Relaxed crystal structures

Ba2ScSbO6 (Fm-3m), relaxed in r2SCAN+U:
{"group": "Fm-3m", "cell": {"a": 8.221}, "sites": [["Ba", "8c", 0.25, 0.25, 0.25], ["Sc", "4a", 0, 0, 0], ["Sb", "4b", 0.5, 0.5, 0.5], ["O", "24e", 0.257, 0, 0]]}
